Relaxed structures from a DFT study of an adlayer of TaCp on N-terminated ε-TaN(10-11)

They can include metastable forms and reference structures, such as a clean host or a free molecule. Learned potentials proposed many of the starting structures, and made any amorphous part.

A slab (C25H25N84Ta89), relaxed in rev-vdW-DF2 with the first 98 atoms held:
223
Lattice="14.9646 0 0 -5.2147 13.088 0 0 0 27.5" pbc="T T F"
N 11.251 1.442 6
N 1.955 3.312 6
N 7.623 5.182 6
N -1.673 7.051 6
N 3.996 8.921 6
N 9.664 10.791 6
N 0.368 12.661 6
Ta 7.607 0.112 6.553
Ta 13.276 1.981 6.553
Ta 3.98 3.851 6.553
Ta 9.648 5.721 6.553
Ta 0.352 7.59 6.553
Ta 6.02 9.46 6.553
Ta -3.276 11.33 6.553
N 3.023 0.073 6.961
Ta 1.599 1.541 6.961
N 8.692 1.943 6.961
Ta 7.267 3.411 6.961
N -0.604 3.812 6.961
Ta -2.029 5.281 6.961
N 5.064 5.682 6.961
Ta 3.64 7.15 6.961
N 10.732 7.552 6.961
Ta 9.308 9.02 6.961
N 1.436 9.422 6.961
Ta 0.012 10.89 6.961
N 7.105 11.291 6.961
Ta 5.68 12.76 6.961
Ta 4.886 1.101 7.369
Ta 10.555 2.971 7.369
Ta 1.259 4.841 7.369
Ta 6.927 6.711 7.369
Ta -2.369 8.58 7.369
Ta 3.3 10.45 7.369
Ta 8.968 12.32 7.369
N -0.182 1.239 7.922
N 5.487 3.109 7.922
N 11.155 4.979 7.922
N 1.859 6.848 7.922
N 7.527 8.718 7.922
N -1.769 10.588 7.922
N 3.9 12.457 7.922
N 6.716 0.673 8.447
N 12.385 2.542 8.447
N 3.089 4.412 8.447
N 8.757 6.282 8.447
N -0.539 8.151 8.447
N 5.129 10.021 8.447
N -4.167 11.891 8.447
Ta 8.741 1.212 9
Ta -0.555 3.081 9
Ta 5.113 4.951 9
Ta 10.782 6.821 9
Ta 1.486 8.69 9
Ta 7.154 10.56 9
Ta -2.142 12.43 9
Ta 12.029 0.772 9.408
N 4.157 1.173 9.408
Ta 2.733 2.641 9.408
N 9.826 3.043 9.408
Ta 8.401 4.511 9.408
N 0.529 4.912 9.408
Ta -0.895 6.381 9.408
N 6.198 6.782 9.408
Ta 4.773 8.251 9.408
N -3.098 8.652 9.408
Ta 10.442 10.12 9.408
N 2.57 10.521 9.408
Ta 1.146 11.99 9.408
N 8.239 12.391 9.408
Ta 0.352 0.332 9.816
Ta 6.02 2.201 9.816
Ta 11.689 4.071 9.816
Ta 2.393 5.941 9.816
Ta 8.061 7.811 9.816
Ta -1.235 9.68 9.816
Ta 4.433 11.55 9.816
N 10.248 0.469 10.369
N 0.952 2.339 10.369
N 6.62 4.209 10.369
N 12.289 6.078 10.369
N 2.993 7.948 10.369
N 8.661 9.818 10.369
N -0.635 11.688 10.369
N 7.85 1.772 10.894
N -1.446 3.642 10.894
N 4.223 5.512 10.894
N 9.891 7.382 10.894
N 0.595 9.251 10.894
N 6.263 11.121 10.894
N -3.033 12.991 10.894
Ta 4.206 0.442 11.447
Ta 9.875 2.312 11.447
Ta 0.579 4.181 11.447
Ta 6.247 6.051 11.447
Ta -3.049 7.921 11.447
Ta 2.619 9.79 11.447
Ta 8.288 11.66 11.447
N 14.59 0.412 11.836
N 1.673 6.019 11.844
N 7.337 7.892 11.834
N -1.96 9.773 11.834
N 3.713 11.627 11.839
Ta 7.508 0 11.86
Ta 13.164 1.868 11.862
N 5.296 2.275 11.857
Ta 3.872 3.739 11.87
N 10.972 4.139 11.86
Ta 9.563 5.613 11.858
Ta 0.258 7.484 11.861
Ta 5.912 9.351 11.863
Ta -3.385 11.23 11.874
Ta 1.499 1.433 12.266
Ta 7.163 3.304 12.271
Ta 12.823 5.175 12.265
Ta 3.546 7.039 12.267
Ta 9.216 8.91 12.257
Ta -0.085 10.791 12.275
Ta 5.577 12.655 12.277
N 11.38 1.564 12.827
N 2.08 3.427 12.803
N 7.775 5.312 12.786
N -1.53 7.174 12.789
N 4.133 9.027 12.799
N 9.79 10.908 12.798
N 0.516 12.782 12.817
N 3.326 0.974 13.347
N 8.968 2.848 13.342
N -0.339 4.714 13.346
N 5.366 6.564 13.332
N 11.037 8.465 13.336
N 1.728 10.296 13.342
N 7.39 12.166 13.348
Ta 5.412 1.58 13.934
Ta 11.048 3.474 13.939
Ta 1.693 5.295 13.885
Ta 7.384 7.175 13.865
Ta -1.918 9.05 13.861
Ta 3.754 10.893 13.871
Ta 9.409 12.771 13.865
N 8.491 8.97 14.245
Ta 8.539 1.053 14.29
N 0.726 1.551 14.276
Ta -0.782 2.916 14.276
N 6.469 3.421 14.343
Ta 4.984 4.783 14.308
N 12.114 5.291 14.341
Ta 10.645 6.684 14.3
N 2.794 7.137 14.285
Ta 1.336 8.533 14.327
Ta 7.031 10.383 14.333
N -0.841 10.915 14.313
Ta -2.31 12.302 14.321
N 4.816 12.762 14.311
Ta 8.321 4.518 14.599
Ta -1.008 6.369 14.607
Ta 11.996 0.672 14.697
Ta 2.678 2.549 14.673
Ta 4.757 8.154 14.681
Ta 10.377 10.044 14.69
Ta 1.129 11.877 14.695
N 6.812 0.72 15.159
N 12.454 2.607 15.156
N 3.121 4.474 15.298
N 8.797 6.393 15.279
N -0.522 8.235 15.306
N 5.156 10.1 15.284
N -4.159 12.001 15.345
Ta 0.958 0.745 16.158
Ta 3.151 6.309 16.154
Ta 8.807 8.285 16.2
Ta -0.558 10.035 16.176
Ta 5.16 11.892 16.168
H 0.692 3.889 16.906
H 5.598 8.189 16.897
H -1.109 13.041 16.981
H 12.18 1.293 17.056
H 1.507 12.313 17.098
C 4.7 7.636 17.239
C 11.488 0.485 17.322
H 3.156 2.791 17.291
C 0.644 11.668 17.312
H 9.494 1.55 17.401
C 0.897 2.931 17.385
H 3.096 9.188 17.361
C -0.724 12.126 17.428
C 2.191 2.313 17.485
C 10.09 0.677 17.658
C 3.445 8.203 17.661
H 11.536 8.273 17.723
H 5.643 5.64 17.754
C 4.776 6.292 17.81
H 7.686 11.903 17.882
C 6.676 12.301 17.913
C -0.06 2.061 17.963
H 13.834 2.247 18.005
C 10.475 8.303 17.962
H 10.043 10.511 17.984
C 9.682 9.489 18.078
C 0.728 10.419 18.068
C -1.469 11.14 18.129
C 2.017 1.09 18.238
H 9.94 6.14 18.155
C 9.636 7.183 18.214
H 1.642 9.892 18.311
H -2.542 11.161 18.307
C 2.723 7.204 18.367
C 8.343 9.082 18.376
C 4.428 12.611 18.358
C 0.628 0.94 18.526
C 3.563 6.055 18.518
C 8.32 7.651 18.463
H 7.494 9.737 18.541
H 2.819 0.453 18.594
C -0.572 10.122 18.571
C 5.539 11.738 18.557
H 7.45 7.041 18.692
H 3.415 12.438 18.717
H 1.71 7.301 18.752
H 3.292 5.143 19.045
H 0.168 0.132 19.091
H 5.491 10.774 19.062
H -0.852 9.249 19.158

A slab (C25H25N84Ta89), relaxed in rev-vdW-DF2 with the first 98 atoms held:
223
Lattice="14.9646 0 0 -5.2147 13.088 0 0 0 27.5" pbc="T T F"
N 11.251 1.442 6
N 1.955 3.312 6
N 7.623 5.182 6
N -1.673 7.051 6
N 3.996 8.921 6
N 9.664 10.791 6
N 0.368 12.661 6
Ta 7.607 0.112 6.553
Ta 13.276 1.981 6.553
Ta 3.98 3.851 6.553
Ta 9.648 5.721 6.553
Ta 0.352 7.59 6.553
Ta 6.02 9.46 6.553
Ta -3.276 11.33 6.553
N 3.023 0.073 6.961
Ta 1.599 1.541 6.961
N 8.692 1.943 6.961
Ta 7.267 3.411 6.961
N -0.604 3.812 6.961
Ta -2.029 5.281 6.961
N 5.064 5.682 6.961
Ta 3.64 7.15 6.961
N 10.732 7.552 6.961
Ta 9.308 9.02 6.961
N 1.436 9.422 6.961
Ta 0.012 10.89 6.961
N 7.105 11.291 6.961
Ta 5.68 12.76 6.961
Ta 4.886 1.101 7.369
Ta 10.555 2.971 7.369
Ta 1.259 4.841 7.369
Ta 6.927 6.711 7.369
Ta -2.369 8.58 7.369
Ta 3.3 10.45 7.369
Ta 8.968 12.32 7.369
N -0.182 1.239 7.922
N 5.487 3.109 7.922
N 11.155 4.979 7.922
N 1.859 6.848 7.922
N 7.527 8.718 7.922
N -1.769 10.588 7.922
N 3.9 12.457 7.922
N 6.716 0.673 8.447
N 12.385 2.542 8.447
N 3.089 4.412 8.447
N 8.757 6.282 8.447
N -0.539 8.151 8.447
N 5.129 10.021 8.447
N -4.167 11.891 8.447
Ta 8.741 1.212 9
Ta -0.555 3.081 9
Ta 5.113 4.951 9
Ta 10.782 6.821 9
Ta 1.486 8.69 9
Ta 7.154 10.56 9
Ta -2.142 12.43 9
Ta 12.029 0.772 9.408
N 4.157 1.173 9.408
Ta 2.733 2.641 9.408
N 9.826 3.043 9.408
Ta 8.401 4.511 9.408
N 0.529 4.912 9.408
Ta -0.895 6.381 9.408
N 6.198 6.782 9.408
Ta 4.773 8.251 9.408
N -3.098 8.652 9.408
Ta 10.442 10.12 9.408
N 2.57 10.521 9.408
Ta 1.146 11.99 9.408
N 8.239 12.391 9.408
Ta 0.352 0.332 9.816
Ta 6.02 2.201 9.816
Ta 11.689 4.071 9.816
Ta 2.393 5.941 9.816
Ta 8.061 7.811 9.816
Ta -1.235 9.68 9.816
Ta 4.433 11.55 9.816
N 10.248 0.469 10.369
N 0.952 2.339 10.369
N 6.62 4.209 10.369
N 12.289 6.078 10.369
N 2.993 7.948 10.369
N 8.661 9.818 10.369
N -0.635 11.688 10.369
N 7.85 1.772 10.894
N -1.446 3.642 10.894
N 4.223 5.512 10.894
N 9.891 7.382 10.894
N 0.595 9.251 10.894
N 6.263 11.121 10.894
N -3.033 12.991 10.894
Ta 4.206 0.442 11.447
Ta 9.875 2.312 11.447
Ta 0.579 4.181 11.447
Ta 6.247 6.051 11.447
Ta -3.049 7.921 11.447
Ta 2.619 9.79 11.447
Ta 8.288 11.66 11.447
N 10.969 4.148 11.85
N 1.67 6.028 11.832
N 7.334 7.896 11.83
N -1.959 9.762 11.836
N 3.71 11.632 11.837
Ta 7.498 -0.001 11.864
N 14.59 0.405 11.858
Ta 13.168 1.87 11.868
N 5.304 2.27 11.862
Ta 3.894 3.744 11.862
Ta 9.552 5.613 11.857
Ta 0.245 7.483 11.867
Ta 5.909 9.355 11.862
Ta -3.381 11.222 11.863
Ta 1.489 1.43 12.267
Ta 7.163 3.305 12.271
Ta 12.838 5.173 12.267
Ta 3.548 7.045 12.265
Ta 9.211 8.914 12.259
Ta -0.092 10.789 12.275
Ta 5.584 12.655 12.272
N 11.378 1.566 12.807
N 2.103 3.435 12.781
N 7.769 5.309 12.795
N -1.536 7.157 12.802
N 4.131 9.036 12.799
N 9.799 10.917 12.809
N 0.5 12.782 12.827
N 3.299 0.975 13.341
N -0.301 4.713 13.328
N 5.361 6.573 13.334
N 11.036 8.432 13.34
N 1.721 10.302 13.344
N 8.959 2.843 13.353
N 7.41 12.186 13.354
Ta 5.387 1.598 13.938
Ta 10.985 3.437 13.897
Ta 1.722 5.302 13.864
Ta 7.372 7.184 13.857
Ta -1.906 9.024 13.858
Ta 3.741 10.905 13.872
Ta 9.494 12.8 13.934
N 8.48 8.985 14.235
Ta 8.519 1.045 14.292
N 0.796 1.544 14.347
Ta -0.688 2.927 14.292
N 6.461 3.417 14.345
Ta 4.992 4.796 14.31
N 12.076 5.269 14.283
Ta 10.607 6.674 14.319
N 2.804 7.149 14.283
Ta 1.337 8.527 14.32
Ta 7.017 10.406 14.334
N -0.855 10.903 14.305
Ta -2.364 12.269 14.296
N 4.81 12.769 14.288
Ta 2.634 2.624 14.59
Ta 8.307 4.523 14.621
Ta 11.99 0.687 14.681
Ta -0.929 6.28 14.694
Ta 4.756 8.179 14.686
Ta 10.403 10.004 14.683
Ta 1.107 11.88 14.701
N 6.787 0.716 15.162
N -4.092 11.915 15.18
N 12.431 2.634 15.257
N 3.126 4.478 15.313
N 8.758 6.421 15.274
N -0.51 8.241 15.307
N 5.142 10.129 15.281
Ta 5.16 11.943 16.15
Ta 12.508 4.469 16.17
Ta 3.15 6.316 16.155
Ta 8.736 8.307 16.197
Ta -0.608 10.039 16.171
H 5.519 8.29 16.922
H 12.519 1.045 16.999
H -1.494 12.98 17.04
H -0.164 6.426 17.072
C 4.631 7.711 17.24
H 1.181 12.527 17.175
C 11.69 0.385 17.296
H 9.886 1.741 17.337
H 0.32 3.789 17.309
H 2.968 9.217 17.325
C -0.92 5.679 17.356
C 0.397 11.787 17.367
C -1.02 12.085 17.439
C 10.345 0.799 17.632
C -0.612 4.27 17.589
C 3.349 8.246 17.634
H 5.618 5.744 17.795
C 4.737 6.377 17.833
H 11.336 8.679 17.848
H 7.625 11.636 17.895
C 6.684 12.171 17.91
C -2.174 5.937 18.031
C 10.278 8.532 18.049
H 10.044 6.302 18.11
H -2.676 6.897 18.07
C 0.593 10.548 18.112
H 9.535 10.639 18.103
C -1.669 11.024 18.125
C 9.6 7.289 18.209
C 9.317 9.576 18.179
C 2.649 7.234 18.343
H -2.741 10.947 18.29
C 4.506 12.819 18.325
C 13.289 3.703 18.351
C 8.221 7.555 18.415
C 8.042 8.975 18.384
H 1.555 10.112 18.36
C 3.522 6.115 18.527
H 7.098 9.493 18.527
C 5.47 11.785 18.544
C 12.319 4.715 18.586
H 7.441 6.818 18.58
C -0.678 10.104 18.578
H 13.207 2.665 18.663
H 1.629 7.307 18.716
H 3.471 12.802 18.663
H 11.382 4.575 19.121
H 3.269 5.201 19.061
H -0.872 9.195 19.145
H 5.28 10.856 19.078

A slab (C30H30N84Ta90), relaxed in rev-vdW-DF2 with the first 98 atoms held:
234
Lattice="14.9646 0 0 -5.2147 13.088 0 0 0 27.5" pbc="T T F"
N 11.251 1.442 6
N 1.955 3.312 6
N 7.623 5.182 6
N -1.673 7.051 6
N 3.996 8.921 6
N 9.664 10.791 6
N 0.368 12.661 6
Ta 7.607 0.112 6.553
Ta 13.276 1.981 6.553
Ta 3.98 3.851 6.553
Ta 9.648 5.721 6.553
Ta 0.352 7.59 6.553
Ta 6.02 9.46 6.553
Ta -3.276 11.33 6.553
N 3.023 0.073 6.961
Ta 1.599 1.541 6.961
N 8.692 1.943 6.961
Ta 7.267 3.411 6.961
N -0.604 3.812 6.961
Ta -2.029 5.281 6.961
N 5.064 5.682 6.961
Ta 3.64 7.15 6.961
N 10.732 7.552 6.961
Ta 9.308 9.02 6.961
N 1.436 9.422 6.961
Ta 0.012 10.89 6.961
N 7.105 11.291 6.961
Ta 5.68 12.76 6.961
Ta 4.886 1.101 7.369
Ta 10.555 2.971 7.369
Ta 1.259 4.841 7.369
Ta 6.927 6.711 7.369
Ta -2.369 8.58 7.369
Ta 3.3 10.45 7.369
Ta 8.968 12.32 7.369
N -0.182 1.239 7.922
N 5.487 3.109 7.922
N 11.155 4.979 7.922
N 1.859 6.848 7.922
N 7.527 8.718 7.922
N -1.769 10.588 7.922
N 3.9 12.457 7.922
N 6.716 0.673 8.447
N 12.385 2.542 8.447
N 3.089 4.412 8.447
N 8.757 6.282 8.447
N -0.539 8.151 8.447
N 5.129 10.021 8.447
N -4.167 11.891 8.447
Ta 8.741 1.212 9
Ta -0.555 3.081 9
Ta 5.113 4.951 9
Ta 10.782 6.821 9
Ta 1.486 8.69 9
Ta 7.154 10.56 9
Ta -2.142 12.43 9
Ta 12.029 0.772 9.408
N 4.157 1.173 9.408
Ta 2.733 2.641 9.408
N 9.826 3.043 9.408
Ta 8.401 4.511 9.408
N 0.529 4.912 9.408
Ta -0.895 6.381 9.408
N 6.198 6.782 9.408
Ta 4.773 8.251 9.408
N -3.098 8.652 9.408
Ta 10.442 10.12 9.408
N 2.57 10.521 9.408
Ta 1.146 11.99 9.408
N 8.239 12.391 9.408
Ta 0.352 0.332 9.816
Ta 6.02 2.201 9.816
Ta 11.689 4.071 9.816
Ta 2.393 5.941 9.816
Ta 8.061 7.811 9.816
Ta -1.235 9.68 9.816
Ta 4.433 11.55 9.816
N 10.248 0.469 10.369
N 0.952 2.339 10.369
N 6.62 4.209 10.369
N 12.289 6.078 10.369
N 2.993 7.948 10.369
N 8.661 9.818 10.369
N -0.635 11.688 10.369
N 7.85 1.772 10.894
N -1.446 3.642 10.894
N 4.223 5.512 10.894
N 9.891 7.382 10.894
N 0.595 9.251 10.894
N 6.263 11.121 10.894
N -3.033 12.991 10.894
Ta 4.206 0.442 11.447
Ta 9.875 2.312 11.447
Ta 0.579 4.181 11.447
Ta 6.247 6.051 11.447
Ta -3.049 7.921 11.447
Ta 2.619 9.79 11.447
Ta 8.288 11.66 11.447
N 14.595 0.411 11.834
N 5.296 2.289 11.838
N 1.673 6.024 11.841
N 7.34 7.889 11.843
N -1.957 9.77 11.832
N 3.709 11.631 11.838
Ta 7.499 0.005 11.865
Ta 13.171 1.872 11.864
Ta 3.866 3.745 11.872
N 10.968 4.142 11.857
Ta 9.55 5.608 11.863
Ta 0.257 7.488 11.867
Ta 5.915 9.348 11.862
Ta -3.382 11.226 11.87
Ta 1.498 1.437 12.269
Ta 7.18 3.306 12.265
Ta 12.822 5.171 12.27
Ta 3.548 7.045 12.275
Ta 9.211 8.915 12.261
Ta -0.082 10.79 12.271
Ta 5.583 12.654 12.263
N 11.389 1.565 12.812
N 2.079 3.426 12.816
N 7.763 5.305 12.791
N -1.531 7.175 12.795
N 4.134 9.036 12.809
N 9.799 10.896 12.801
N 0.504 12.782 12.808
N 9.006 2.834 13.344
N 11.03 8.459 13.324
N 1.726 10.318 13.346
N 7.404 12.17 13.339
N 3.311 0.975 13.351
N -0.344 4.709 13.352
N 5.361 6.574 13.351
Ta 5.333 1.572 13.88
Ta 11.092 3.444 13.929
Ta 1.678 5.303 13.874
Ta 7.388 7.166 13.883
Ta -1.922 9.051 13.864
Ta 3.753 10.905 13.871
Ta 9.422 12.758 13.854
Ta 8.598 1.058 14.32
N 0.732 1.542 14.281
Ta -0.771 2.907 14.298
N 6.424 3.418 14.275
Ta 4.953 4.799 14.319
Ta 10.662 6.675 14.294
N 2.784 7.167 14.296
Ta 1.323 8.56 14.327
N 8.465 8.993 14.278
Ta 6.997 10.394 14.312
N -0.836 10.915 14.299
Ta -2.313 12.286 14.311
N 4.846 12.725 14.258
N 12.135 5.285 14.352
Ta -1.004 6.385 14.613
Ta 11.991 0.655 14.688
Ta 2.667 2.559 14.699
Ta 8.381 4.43 14.668
Ta 4.75 8.183 14.7
Ta 10.4 10.03 14.695
Ta 1.121 11.928 14.692
N 12.453 2.566 15.188
N 6.73 0.79 15.284
N 3.1 4.517 15.277
N 8.811 6.372 15.262
N -0.531 8.264 15.332
N 5.158 10.159 15.26
N -4.145 11.991 15.315
Ta 0.918 0.726 16.16
Ta 6.799 2.619 16.152
Ta 3.062 6.314 16.155
Ta 8.889 8.212 16.178
Ta -0.573 10.087 16.177
Ta 5.119 12.007 16.207
H 9.253 4.496 16.826
H 4.352 0.129 16.866
H -0.026 3.679 16.955
H 2.674 9.325 16.953
H 2.664 3.238 17.139
H 5.258 8.444 17.06
H 1.661 12.189 17.134
C 8.352 3.978 17.211
H -3.8 10.11 17.17
C 1.878 2.497 17.305
H 6.768 5.554 17.252
H 11.642 7.461 17.316
C 4.35 7.869 17.299
C 0.45 2.784 17.355
C 3.013 8.399 17.415
C 0.712 11.681 17.356
C -0.597 12.28 17.355
C 10.42 9.357 17.452
C 7.099 4.575 17.589
C 10.713 7.94 17.616
H 9.28 2.025 17.782
C 8.418 2.674 17.839
H 7.762 12.364 17.785
C -1.49 11.399 18.017
C 6.709 12.229 18.017
C 2.079 1.284 18.101
H 11.199 1.254 18.084
C -0.19 1.74 18.079
C 4.371 6.617 18.052
C 2.215 7.452 18.114
C 9.159 9.591 18.112
H 6.471 10.005 18.128
C 0.616 10.456 18.14
H -2.56 11.559 18.128
C 10.974 0.193 18.165
H 13.703 1.654 18.235
H 8.663 10.551 18.191
C 6.027 10.993 18.215
C 6.36 3.605 18.32
H 5.258 6.048 18.295
C 9.634 7.342 18.331
H 1.143 7.529 18.284
H 3.046 0.885 18.387
C 4.486 12.688 18.414
C 7.195 2.458 18.531
H 1.454 9.863 18.481
C -0.744 10.305 18.548
C 4.656 11.269 18.456
H 8.764 0.12 18.59
C 0.806 0.85 18.573
H 9.538 6.289 18.585
C 3.057 6.388 18.555
C 8.668 8.348 18.603
H 5.343 3.721 18.69
H 3.882 10.536 18.659
H 6.913 1.575 19.101
H 2.733 5.532 19.143
H 7.723 8.192 19.119
H -1.154 9.494 19.147
H -4.602 13.048 19.171

A slab (C30H30N84Ta90), relaxed in rev-vdW-DF2 with the first 98 atoms held:
234
Lattice="14.9646 0 0 -5.2147 13.088 0 0 0 27.5" pbc="T T F"
N 11.251 1.442 6
N 1.955 3.312 6
N 7.623 5.182 6
N -1.673 7.051 6
N 3.996 8.921 6
N 9.664 10.791 6
N 0.368 12.661 6
Ta 7.607 0.112 6.553
Ta 13.276 1.981 6.553
Ta 3.98 3.851 6.553
Ta 9.648 5.721 6.553
Ta 0.352 7.59 6.553
Ta 6.02 9.46 6.553
Ta -3.276 11.33 6.553
N 3.023 0.073 6.961
Ta 1.599 1.541 6.961
N 8.692 1.943 6.961
Ta 7.267 3.411 6.961
N -0.604 3.812 6.961
Ta -2.029 5.281 6.961
N 5.064 5.682 6.961
Ta 3.64 7.15 6.961
N 10.732 7.552 6.961
Ta 9.308 9.02 6.961
N 1.436 9.422 6.961
Ta 0.012 10.89 6.961
N 7.105 11.291 6.961
Ta 5.68 12.76 6.961
Ta 4.886 1.101 7.369
Ta 10.555 2.971 7.369
Ta 1.259 4.841 7.369
Ta 6.927 6.711 7.369
Ta -2.369 8.58 7.369
Ta 3.3 10.45 7.369
Ta 8.968 12.32 7.369
N -0.182 1.239 7.922
N 5.487 3.109 7.922
N 11.155 4.979 7.922
N 1.859 6.848 7.922
N 7.527 8.718 7.922
N -1.769 10.588 7.922
N 3.9 12.457 7.922
N 6.716 0.673 8.447
N 12.385 2.542 8.447
N 3.089 4.412 8.447
N 8.757 6.282 8.447
N -0.539 8.151 8.447
N 5.129 10.021 8.447
N -4.167 11.891 8.447
Ta 8.741 1.212 9
Ta -0.555 3.081 9
Ta 5.113 4.951 9
Ta 10.782 6.821 9
Ta 1.486 8.69 9
Ta 7.154 10.56 9
Ta -2.142 12.43 9
Ta 12.029 0.772 9.408
N 4.157 1.173 9.408
Ta 2.733 2.641 9.408
N 9.826 3.043 9.408
Ta 8.401 4.511 9.408
N 0.529 4.912 9.408
Ta -0.895 6.381 9.408
N 6.198 6.782 9.408
Ta 4.773 8.251 9.408
N -3.098 8.652 9.408
Ta 10.442 10.12 9.408
N 2.57 10.521 9.408
Ta 1.146 11.99 9.408
N 8.239 12.391 9.408
Ta 0.352 0.332 9.816
Ta 6.02 2.201 9.816
Ta 11.689 4.071 9.816
Ta 2.393 5.941 9.816
Ta 8.061 7.811 9.816
Ta -1.235 9.68 9.816
Ta 4.433 11.55 9.816
N 10.248 0.469 10.369
N 0.952 2.339 10.369
N 6.62 4.209 10.369
N 12.289 6.078 10.369
N 2.993 7.948 10.369
N 8.661 9.818 10.369
N -0.635 11.688 10.369
N 7.85 1.772 10.894
N -1.446 3.642 10.894
N 4.223 5.512 10.894
N 9.891 7.382 10.894
N 0.595 9.251 10.894
N 6.263 11.121 10.894
N -3.033 12.991 10.894
Ta 4.206 0.442 11.447
Ta 9.875 2.312 11.447
Ta 0.579 4.181 11.447
Ta 6.247 6.051 11.447
Ta -3.049 7.921 11.447
Ta 2.619 9.79 11.447
Ta 8.288 11.66 11.447
N 14.594 0.414 11.844
N 5.3 2.292 11.832
N 10.963 4.153 11.835
N 1.672 6.021 11.836
N 7.337 7.898 11.84
N 3.711 11.628 11.837
Ta 7.507 0.007 11.857
Ta 13.165 1.872 11.865
Ta 3.876 3.747 11.869
Ta 9.538 5.614 11.865
Ta 0.247 7.481 11.865
Ta 5.908 9.354 11.869
N -1.957 9.751 11.857
Ta -3.375 11.217 11.863
Ta 1.501 1.436 12.263
Ta 7.175 3.309 12.278
Ta 12.836 5.17 12.263
Ta 3.542 7.049 12.274
Ta 9.216 8.919 12.269
Ta -0.102 10.78 12.271
Ta 5.586 12.652 12.259
N 11.38 1.563 12.801
N 2.092 3.418 12.8
N 7.756 5.307 12.807
N -1.537 7.172 12.812
N 4.123 9.04 12.819
N 9.804 10.915 12.795
N 0.511 12.786 12.793
N 3.322 0.98 13.322
N -0.303 4.686 13.342
N 11.043 8.449 13.344
N 8.988 2.828 13.354
N 5.35 6.591 13.356
N 1.696 10.311 13.357
N 7.41 12.198 13.351
Ta 5.335 1.58 13.87
Ta 11.012 3.431 13.866
Ta 1.715 5.28 13.854
Ta 7.365 7.188 13.883
Ta -1.835 9.051 13.932
Ta 3.724 10.915 13.869
Ta 9.431 12.78 13.885
N 4.844 12.723 14.224
Ta 8.607 1.053 14.339
N 0.749 1.526 14.287
Ta -0.728 2.915 14.315
N 6.426 3.438 14.32
Ta 4.952 4.812 14.315
N 12.099 5.244 14.251
Ta 10.639 6.671 14.319
N 2.779 7.155 14.287
Ta 1.267 8.509 14.304
N 8.447 9.04 14.282
Ta 6.969 10.429 14.311
N -0.791 10.895 14.346
Ta -2.264 12.282 14.288
Ta 1.045 11.991 14.604
Ta 11.967 0.701 14.695
Ta 2.694 2.549 14.691
Ta 8.393 4.461 14.687
Ta -0.941 6.26 14.686
Ta 4.717 8.198 14.715
Ta 10.416 10.038 14.676
N -0.474 8.17 15.19
N 6.709 0.769 15.318
N 12.393 2.659 15.286
N 3.119 4.505 15.303
N 8.772 6.413 15.27
N 5.153 10.198 15.255
N -4.113 11.984 15.259
Ta 1.196 0.726 16.178
Ta 6.791 2.567 16.171
Ta 12.377 4.521 16.204
Ta 2.984 6.324 16.158
Ta 8.836 8.238 16.154
Ta 5.005 12.084 16.189
H -3.822 10.267 16.87
H 9.053 4.706 16.961
H 6.461 5.632 16.996
H 4.649 8.91 17.047
H 1.936 9.206 16.977
H 3.484 2.65 17.126
C 3.916 8.116 17.235
C 10.323 9.614 17.227
H 3.99 0.005 17.25
C 8.141 4.156 17.252
C 2.747 1.887 17.409
C 6.82 4.703 17.435
C 2.475 8.336 17.35
H 11.486 7.723 17.542
C 3.06 0.471 17.565
H 0.133 4.75 17.642
H 8.576 10.992 17.551
C 10.57 8.271 17.726
C 9.047 10.037 17.761
C -0.912 4.677 17.932
C 8.194 2.907 17.993
H -1.508 6.837 18.003
C 4.212 6.925 18.042
H 10.823 1.33 18.097
C 1.501 2.105 18.105
H 9.086 2.31 18.125
H 13.679 2.47 18.077
C -1.789 5.791 18.101
C 1.925 7.274 18.124
C 10.581 0.278 18.205
H 0.999 3.059 18.213
C 13.308 3.487 18.185
C 6.052 3.759 18.164
C 6.329 12.319 18.211
H 7.404 12.464 18.165
H 8.334 0.212 18.279
H 5.208 6.575 18.29
H 0.869 7.138 18.344
H 6.072 10.095 18.306
C 5.627 11.084 18.314
C 4.072 12.779 18.284
C -3.208 12.95 18.31
H 4.998 3.857 18.415
C 11.885 5.279 18.421
H 3.435 10.631 18.446
C 4.234 11.362 18.36
C 11.972 3.854 18.485
C 9.438 7.872 18.486
C 8.49 8.938 18.466
C 1.038 0.857 18.608
C 6.909 2.684 18.564
H 10.996 5.858 18.639
C 2.985 6.444 18.581
H -3.284 11.897 18.569
H 11.157 3.191 18.756
H 9.275 6.915 18.977
H 7.524 8.909 18.963
H 0.11 0.694 19.151
H 6.609 1.838 19.181
H 2.862 5.552 19.194
